Relaxed structures: amorphous Sn71Zn18Ga11 oxide

A learned potential made each cell by melting and quenching, and DFT then relaxed it at 0 K.

A cell of the glass, with its volume free (Ga4O65Sn26Zn7), relaxed in r2SCAN+rVV10:
102
Lattice="10.7819 0 0 0 10.7819 0 0 0 10.7819" pbc="T T T"
O 2.823 2.158 0.278
O 4.7 9.399 0.315
Sn 0.834 1.068 0.395
O 2.141 10.346 0.388
O 5.27 4.005 0.504
O 7.739 9.152 0.485
Sn 4.148 0.519 0.694
Sn 1.147 6.476 0.674
O 8.396 6.562 1.016
Sn 6.881 5.195 1.147
O 8.236 3.713 1.184
Sn 3.242 3.883 1.278
O 5.704 6.9 1.343
O 2.693 7.7 1.355
O 10.035 0.407 1.518
O 0.11 7.979 1.519
Sn 7.913 0.154 1.641
Zn 10.089 4.135 1.626
Zn 1.603 9.292 2.046
O 5.926 0.303 2.064
O 1.354 4.782 2.068
O 1.258 1.743 2.327
Ga 4.17 7.14 2.3
Sn 9.151 7.578 2.543
O 3.453 10.771 2.557
O 3.839 5.348 2.67
O 3.779 2.78 2.9
O 8.596 9.526 2.861
O 9.875 5.731 2.988
O 6.636 4.514 3.055
O 8.238 1.414 3.197
Sn 10.425 1.128 3.445
O 10.026 3.186 3.501
Ga 2.604 1.393 3.614
O 7.454 7.478 3.74
O 4.474 8.311 3.717
O 1.043 10.18 3.665
Sn 5.07 10.27 3.705
Sn 0.777 5.462 3.894
Sn 8.036 3.244 4.045
Sn 4.843 4.162 4.012
O 1.921 7.077 4.349
O 9.977 8.029 4.431
Ga 8.409 9.291 4.684
O 6.085 2.721 4.771
O 3.945 0.736 4.927
O 9.624 0.023 5.044
O 1.309 1.798 4.984
O 5.14 5.898 4.982
O 6.633 10.216 4.967
Sn 0.806 8.868 5.195
O 8.194 4.853 5.29
Sn 7.058 6.617 5.446
Sn 3.769 7.347 5.497
O 3.618 3.549 5.598
O 0.702 4.652 5.647
O 2.803 9.146 5.696
O 8.665 2.47 6.11
Sn 4.887 2.008 6.268
O 8.015 8.347 6.273
Sn 1.754 3.12 6.501
O 5.44 7.913 6.504
Sn 9.873 0.961 6.793
O 0.733 10.359 6.841
O 0.384 7.779 6.904
O 2.868 6.48 6.981
Sn 6.531 9.568 6.966
Sn 2.925 10.611 7.035
Zn 0.289 5.897 7.107
O 4.995 0.076 7.192
O 6.995 5.732 7.217
Sn 8.016 4.02 7.259
O 3.063 1.785 7.4
O 6.203 2.732 7.506
O 0.199 2.359 7.654
O 8.361 10.738 7.67
O 1.604 4.5 8.105
O 9.545 5.144 8.174
Zn 5.69 6.261 8.355
O 4.557 4.565 8.577
Sn 0.588 8.873 8.569
O 2.514 9.553 8.62
Sn 3.005 5.816 8.816
O 6.773 9.071 8.881
Zn 0.11 3.903 9.179
O 7.604 3.651 9.275
O 9.549 8.083 9.257
Sn 5.622 3.109 9.441
O 4.445 7.248 9.449
Sn 8.564 9.919 9.544
O 10.569 10.521 9.533
O 1.562 7.313 9.589
Ga 8.978 6.351 9.819
O 7.04 6.308 9.873
O 5.215 1.282 10.001
Zn 3.142 8.638 10.225
O 7.977 0.835 10.519
Zn 8.671 2.586 10.476
O 10.449 5.403 10.614
Sn 6.127 8.101 10.553
O 10.632 2.709 10.66
O 2.59 5.194 10.693

A cell of the glass, with its volume free (Ga4O64Sn26Zn6), relaxed in r2SCAN+rVV10:
100
Lattice="10.8398 0 0 0 10.8398 0 0 0 10.8398" pbc="T T T"
O 9.45 1.35 0.067
O 9.737 4.464 0.36
O 6.986 1.368 0.48
O 4.511 6.35 0.759
Sn 7.708 4.376 0.87
Ga 5.151 1.885 0.983
O 9.529 9.877 1.131
Zn 2.695 8.142 1.153
O 3.249 1.615 1.396
Sn 8.563 8.059 1.374
O 5.89 3.781 1.548
O 10.362 7.017 1.455
O 6.598 8.557 1.531
O 0.575 2.723 1.682
O 2.819 4.722 1.678
Sn 8.449 0.832 1.795
O 7.776 6.078 1.945
O 8.52 2.901 2.28
Ga 4.648 5.056 2.267
O 3.911 9.039 2.346
Sn 2.448 2.964 2.49
O 5.563 1.034 2.707
O 1.938 7.506 2.824
Zn 5.684 9.822 2.784
O 10.015 0.773 3.239
O 7.655 10.527 3.224
Sn 10.254 2.781 3.38
Sn 0.118 7.301 3.44
O 9.011 8.157 3.37
O 4.139 3.477 3.481
O 4.591 6.187 3.734
Zn 8.208 6.254 3.84
O 1.322 3.248 4.109
Sn 3.54 8.063 4.076
Sn 5.366 2.101 4.32
O 10.09 5.754 4.306
Sn 9.208 10.033 4.42
O 5.363 8.83 4.524
O 6.511 3.828 4.6
O 0.157 9.079 4.613
O 9.592 3.13 5.14
O 3.642 1.56 5.235
O 7.032 6.488 5.272
O 2.051 6.996 5.311
Sn 5.419 5.328 5.409
O 2.774 9.49 5.513
O 6.824 1.635 5.766
Ga 7.903 3.244 5.769
O 7.927 9.287 5.841
Sn 2.137 3.189 5.983
O 3.674 4.487 5.971
O 9.227 0.483 6.122
O 1.124 1.495 6.243
Sn 6.272 8.174 6.186
Zn 10.223 5.454 6.305
Sn 1.098 8.524 6.352
O 4.636 6.928 6.463
Ga 7.366 0.066 6.674
Sn 2.884 0.316 6.656
O 1.174 4.762 6.818
O 8.571 4.557 6.902
O 10.228 7.555 6.858
Sn 2.802 6.058 7.014
O 5.66 10.001 6.992
O 6.01 4.454 7.371
Sn 10.581 0.788 7.544
O 1.143 10.188 7.46
O 3.102 2.374 7.641
O 7.335 7.348 7.823
O 2.075 7.647 7.933
Sn 4.659 3.346 8.42
O 5.919 1.785 8.539
O 9.676 2.27 8.532
Sn 7.595 5.301 8.46
Sn 9.152 8.073 8.531
O 3.441 10.572 8.468
O 3.672 5.216 8.632
O 7.463 10.733 8.625
O 9.785 10.138 8.749
O 9.46 6.04 9.011
Sn 5.394 10.557 8.964
Zn 2.865 8.733 9.259
Sn 7.866 1.672 9.499
O 4.886 8.598 9.548
O 7.653 3.611 9.76
O 0.987 1.101 9.89
O 10.673 8.101 9.894
O 1.189 4.364 10.025
O 6.709 5.743 10.222
O 7.966 8.16 10.264
O 4.212 3.33 10.364
Sn 10.815 2.813 10.507
Sn 0.046 6.124 10.512
Sn 0.022 10.079 10.457
Zn 2.805 0.601 10.603
Sn 3.12 5.089 10.56
O 4.734 0.366 10.71
O 2.007 6.77 10.662
Sn 5.979 7.514 10.78
O 1.956 9.626 10.828

A cell of the glass, with its volume free (Ga4O65Sn26Zn7), relaxed in r2SCAN+rVV10:
102
Lattice="10.7898 0 0 0 10.7898 0 0 0 10.7898" pbc="T T T"
Zn 8.161 8.62 0.226
O 4.413 10.738 0.169
O 9.503 4.511 0.416
Sn 1.094 8.164 0.385
Sn 3.671 3.942 0.553
O 8.925 10.392 0.698
Sn 7.93 1.339 0.752
O 9.99 1.93 0.807
O 5.172 5.12 0.82
O 1.646 3.715 0.861
O 7.362 3.226 1.178
O 0.465 6.427 1.331
Sn 5.424 9.498 1.388
O 1.789 0.608 1.543
O 2.695 8.565 1.526
O 7.642 5.818 1.739
Sn 10.517 0.261 1.9
O 6.416 0.611 1.919
O 0.044 9.045 1.915
O 3.134 5.414 2.218
O 7.288 8.768 2.201
O 4.258 2.884 2.333
O 5.018 7.648 2.268
Sn 8.69 4.239 2.354
Sn 1.188 4.869 2.553
O 4.356 10.345 2.893
O 8.955 0.988 3.009
Sn 3.158 7.375 3.047
Zn 10.404 7.538 3.037
O 10.429 3.899 3.183
Sn 6.762 7.028 3.151
Zn 7.785 10.288 3.342
Sn 2.419 10.501 3.412
Sn 5.182 1.367 3.457
O 0.548 0.21 3.817
Sn 4.197 4.379 3.76
O 1.256 6.515 3.813
O 8.715 6.748 3.776
O 6.017 5.296 3.924
O 8.006 3.484 4.078
O 2.27 3.896 4.226
O 2.49 8.741 4.37
O 6.582 0.487 4.63
O 3.336 1.143 4.578
Zn 9.062 2.03 4.739
O 3.725 6.244 4.683
O 5.279 2.95 4.795
O 6.007 7.938 4.957
O 10.608 8.283 5.022
O 8.275 9.271 5.11
Zn 10.219 10.152 5.207
Sn 6.787 4.18 5.552
Sn 8.897 7.304 5.701
Sn 1.338 7.17 5.805
Ga 1.917 3.82 6.017
Sn 6.467 9.735 5.954
O 9.648 0.906 6.16
O 10.313 5.892 6.197
O 4.535 9.961 6.191
O 7.455 5.969 6.286
Sn 4.833 6.848 6.273
O 0.327 3.081 6.545
Sn 3.651 0.878 6.606
O 5.049 4.795 6.64
O 8.083 3.147 6.706
O 2.056 5.492 6.838
O 3.074 7.773 6.858
O 1.745 0.089 6.978
O 3.042 2.788 7.064
Sn 9.692 4.309 7.402
O 0.639 8.325 7.498
O 8.575 8.032 7.573
Sn 0.227 1.273 7.684
O 5.253 1.668 7.72
O 7.025 10.469 7.712
O 5.761 7.601 7.815
Zn 8.125 1.371 7.957
Sn 2.361 9.066 8.24
Sn 4.612 3.509 8.299
Ga 7.336 6.723 8.272
Ga 9.921 8.928 8.455
O 8.675 5.422 8.637
O 3.685 10.584 8.601
O 9.843 10.717 8.591
O 9.701 2.634 8.702
Ga 2.014 5.722 8.71
O 6.298 4.277 9.02
O 0.421 4.849 9.079
Sn 5.689 0.067 9.211
O 1.297 1.832 9.425
O 3.409 4.762 9.375
O 2.166 7.366 9.547
O 7.102 1.408 9.742
O 1.534 9.837 9.976
O 3.94 2.357 10.132
O 10.049 8.037 10.123
Zn 9.734 6.118 10.154
O 7.439 6.862 10.179
Sn 0.072 3.233 10.351
O 6.408 9.361 10.411
Sn 2.658 0.716 10.459
Sn 6.912 4.973 10.762

A cell of the glass, with its volume free (Ga4O64Sn26Zn6), relaxed in r2SCAN+rVV10:
100
Lattice="10.7756 0 0 0 10.7756 0 0 0 10.7756" pbc="T T T"
Sn 1.796 7.81 0.017
O 0.817 6.037 0.125
O 6.231 7.492 0.1
Sn 2.148 4.47 0.232
O 4.762 0.097 0.288
Sn 2.604 0.247 0.401
O 9.027 4.768 0.53
O 9.128 10.526 0.524
O 0.952 9.553 0.607
O 0.91 1.322 0.863
O 9.31 7.605 1
O 8.959 2.275 1.108
O 3.455 5.704 1.281
Sn 5.526 5.848 1.343
Sn 4.947 9.12 1.273
Zn 4.991 2.36 1.362
O 7.007 9.588 1.515
O 1.071 3.874 1.763
Sn 7.924 0.698 1.918
O 3.262 1.602 1.933
O 3.052 9.772 1.958
O 1.63 7.439 2.061
O 5.353 4.029 2.274
Zn 9.564 4.08 2.406
O 4.903 7.515 2.528
O 7.146 5.835 2.582
Sn 1.447 2.149 2.705
Sn 1.063 9.277 2.696
O 6.335 1.494 2.787
Sn 8.707 7.109 2.817
Sn 3.099 6.614 3.198
O 5.217 9.981 3.298
Zn 3.417 0.104 3.54
O 1.269 0.31 3.551
O 9.844 5.727 3.564
O 10.175 8.555 3.641
O 8.113 3.388 3.745
O 8.826 0.503 3.795
O 10.73 3.018 3.928
Sn 6.378 4.429 3.948
O 7.596 8.01 4.145
O 2.392 8.48 4.179
O 2.51 3.001 4.274
O 4.617 5.719 4.3
Ga 5.834 8.554 4.26
O 1.745 5.802 4.378
Sn 6.062 0.88 4.703
Zn 0.144 6.9 4.671
Ga 1.218 4.144 4.905
Zn 8.813 9.525 4.86
Sn 9.23 2.161 5.04
O 4.101 0.833 5.153
O 5.599 2.905 5.155
O 6.715 9.897 5.41
Ga 3.724 2.643 5.623
O 4.611 8.076 5.586
O 6.606 5.172 5.895
O 7.525 1.557 6.092
Sn 2.612 8.566 6.131
O 8.909 3.726 6.366
Sn 4.812 6.162 6.384
O 0.608 7.597 6.386
O 3.78 4.376 6.472
O 10.708 1.817 6.59
O 0.813 4.525 6.636
O 8.933 9.36 6.813
O 1.635 10.094 6.8
Sn 6.963 3.426 6.933
O 3.026 6.952 7.2
O 2.888 2.28 7.288
Sn 7.002 9.42 7.38
O 6.364 7.522 7.538
O 5.357 10.562 7.606
Zn 10.631 9.119 7.728
Sn 1.185 6.191 7.808
Sn 1.5 1.002 7.894
Sn 10.241 3.456 7.852
O 5.554 2.584 8.198
O 5.047 5.467 8.329
Sn 3.836 3.774 8.438
O 7.651 4.502 8.562
O 10.29 5.323 8.661
O 0.079 10.732 8.922
O 2.347 5.028 9.047
O 0.868 7.847 8.984
O 8.905 2.333 9.128
Sn 6.703 6.288 9.102
O 0.739 2.557 9.194
O 3.001 0.571 9.277
Sn 5.46 0.75 9.294
O 7.19 10.005 9.339
O 8.51 7.28 9.405
Sn 10.172 1.224 10.324
Ga 9.801 6.137 10.327
O 3.66 3.234 10.416
Sn 7.772 3.454 10.419
O 6.294 4.874 10.596
O 3.656 8.382 10.57
O 6.474 1.917 10.743
Sn 8.052 8.824 10.726

A cell of the glass, with its volume free (Ga4O65Sn26Zn7), relaxed in r2SCAN+rVV10:
102
Lattice="10.8942 0 0 0 10.8942 0 0 0 10.8942" pbc="T T T"
O 5.928 9.559 0.16
O 10.554 3.814 0.275
Ga 6.723 2.583 0.52
O 5.354 3.861 0.531
O 3.884 1.057 0.626
O 0.906 1.194 0.793
Sn 10.32 10.676 0.794
O 7.307 6.107 0.888
O 3.215 9.43 0.881
Zn 7.264 10.712 0.933
O 8.674 9.08 1.294
O 7.997 3.712 1.412
Sn 0.978 3.079 1.701
O 1.298 7.481 1.7
Sn 5.802 5.22 1.931
O 4.719 6.955 1.931
Zn 4.958 8.905 1.901
Sn 2.541 0.165 2.02
O 6.844 1.441 2.02
Sn 2.79 6.108 2.035
O 0.749 9.94 2.089
O 9.279 0.448 2.453
O 1.269 4.885 2.606
O 3.935 4.542 2.676
O 2.449 2.047 2.766
Sn 8.679 2.363 2.817
O 6.576 9.705 2.792
O 4.298 10.576 3.021
O 10.47 2.957 3.059
Sn 8.497 9.665 3.366
Sn 0.91 8.466 3.506
O 6.579 5.169 3.722
Sn 5.942 0.535 3.833
O 2.435 6.77 3.986
O 2.251 9.805 4.013
O 5.326 2.46 4.067
Sn 3.441 3.173 4.141
O 8.258 7.826 4.209
O 10.213 9.49 4.442
Zn 6.626 6.972 4.547
O 7.895 2.733 4.561
O 7.707 0.112 4.73
O 4.909 7.834 4.734
Sn 0.834 5.271 4.793
O 0.007 7.11 4.751
Ga 3.854 9.447 4.826
O 1.592 3.461 4.879
Sn 6.387 3.83 5.306
O 4.38 4.588 5.494
O 10.07 4.564 5.588
O 4.994 10.706 5.56
O 10.447 1.243 5.704
O 3.172 1.896 5.744
Sn 3.625 6.641 5.742
Sn 9.427 8.149 5.835
Zn 8.605 1.426 6.009
O 7.119 5.682 6.156
Sn 1.206 1.874 6.332
O 2.907 8.486 6.262
O 2.065 5.652 6.45
O 7.383 8.443 6.723
O 5.47 2.507 6.919
O 7.811 3.293 6.994
O 2.144 0.111 7.056
Sn 4.213 0.857 7.139
Sn 9.019 4.873 7.171
Zn 3.341 4.211 7.287
O 10.561 9.148 7.303
O 9.377 6.845 7.404
O 4.636 6.498 7.519
Sn 1.71 9.176 7.656
O 7.978 0.774 7.765
O 1.739 3.223 7.763
Sn 6.595 6.893 7.762
Zn 7.132 9.986 7.912
O 5.257 10.373 8.265
Sn 6.406 3.26 8.535
O 10.723 1.633 8.83
O 10.113 4.579 8.832
O 7.432 5.22 8.756
O 1.125 7.519 8.867
O 3.497 1.352 8.988
O 4.499 4.123 8.959
Sn 10.041 8.016 9.009
Ga 8.962 1.405 9.13
O 8.235 8.896 9.283
O 2.917 9.305 9.287
Sn 0.69 3.284 9.455
Zn 4.34 6.074 9.561
O 5.951 7.291 9.628
O 8.037 3.008 9.84
O 5.833 1.82 9.943
Sn 4.34 10.591 10.065
O 0.148 9.327 10.345
Ga 3.931 2.672 10.356
O 9.309 6.779 10.444
Sn 8.837 4.814 10.612
O 8.743 0.557 10.736
Sn 1.9 8.219 10.734
O 2.233 3.447 10.809
O 2.932 6.442 10.835
Sn 7.466 7.921 10.887

A cell of the glass, with its volume free (Ga4O65Sn26Zn7), relaxed in r2SCAN+rVV10:
102
Lattice="10.7468 0 0 0 10.7468 0 0 0 10.7468" pbc="T T T"
O 2.021 3.779 0.036
O 5.559 10.636 0.154
Ga 6.917 1.263 0.27
O 9.492 2.811 0.267
O 3.334 1.54 0.398
O 3.102 9.441 0.395
O 8.576 0.453 0.493
O 2.973 6.262 0.489
O 7.186 8.448 0.746
Sn 8.996 9.24 0.904
Sn 0.666 6.214 1.134
O 4.447 4.258 1.238
O 7.406 5.351 1.209
Zn 1.392 9.288 1.298
Sn 10.276 1.451 1.542
O 5.212 7.234 1.608
O 9.615 7.388 1.635
Sn 4.101 10.74 1.564
O 6.594 2.31 1.7
Sn 2.881 3 1.781
O 10.064 4.893 1.807
O 10.556 10.141 1.955
Zn 6.146 4.069 2.404
O 1.8 7.307 2.387
Sn 3.768 6.08 2.454
Ga 6.501 8.597 2.513
O 1.225 2.042 2.561
Sn 8.595 6.041 2.826
O 8.132 9.601 2.826
O 3.809 1.529 2.932
O 2.343 4.626 2.885
O 2.396 9.943 3.003
O 5.304 9.943 3.003
O 9.273 1.399 3.295
Zn 7.427 1.789 3.359
O 7.898 4.167 3.61
O 7.099 7.204 3.648
O 5.158 5.195 3.77
O 3.87 7.465 3.972
Sn 2.203 0.95 4.118
Sn 1.973 8.234 4.148
Sn 9.595 10.212 4.109
O 10.663 8.494 4.405
O 9.514 5.967 4.598
O 6.117 1.615 4.659
Zn 1.804 4.27 4.774
O 0.482 0.449 4.934
O 1.426 6.341 5.021
Sn 5.578 6.824 5.003
Sn 5.314 10.662 5.05
Sn 9.038 4.059 5.238
O 2.748 2.436 5.358
O 3.316 10.602 5.492
O 0.179 3.542 5.631
O 5.815 8.866 5.61
Ga 10.45 7.099 5.734
O 8.467 10.258 5.733
O 2.01 8.429 6.139
O 8.585 2.329 6.155
O 3.173 4.686 6.209
Zn 10.577 1.641 6.449
Sn 4.137 3.014 6.701
O 4.42 6.964 6.669
Sn 2.525 6.47 6.804
O 6.824 6.812 6.769
O 5.329 1.203 7.03
O 6.06 3.798 6.973
O 8.911 5.006 7.001
O 9.635 8.005 7.214
Sn 2.124 10.066 7.279
O 0.569 6.209 7.42
Ga 5.604 8.235 7.524
O 0.201 10.731 7.53
Sn 7.214 2.196 7.624
Sn 8.812 9.802 7.645
Zn 10.716 4.377 7.677
Sn 7.152 5.286 8.002
O 4.058 9.363 8
O 6.744 9.637 8.153
O 8.517 0.88 8.389
O 0.481 2.688 8.351
O 2.97 0.75 8.454
O 3.521 3.246 8.643
O 1.666 8.568 8.592
O 2.872 6.164 8.785
Sn 5.084 0.118 8.862
O 7.989 3.683 9.016
Sn 10.647 7.507 8.957
Zn 9.892 1.594 9.427
O 6.17 1.778 9.366
O 5.139 7.787 9.485
Sn 2.006 2.068 9.595
O 5.649 5.191 9.588
O 8.006 6.345 9.553
O 9.43 9.005 9.618
Sn 3.126 7.914 9.856
Sn 3.731 4.746 9.992
O 10.544 5.638 9.977
O 0.618 0.965 10.594
Sn 8.876 4.64 10.641
Sn 6.358 6.794 10.732
O 0.935 7.835 10.736
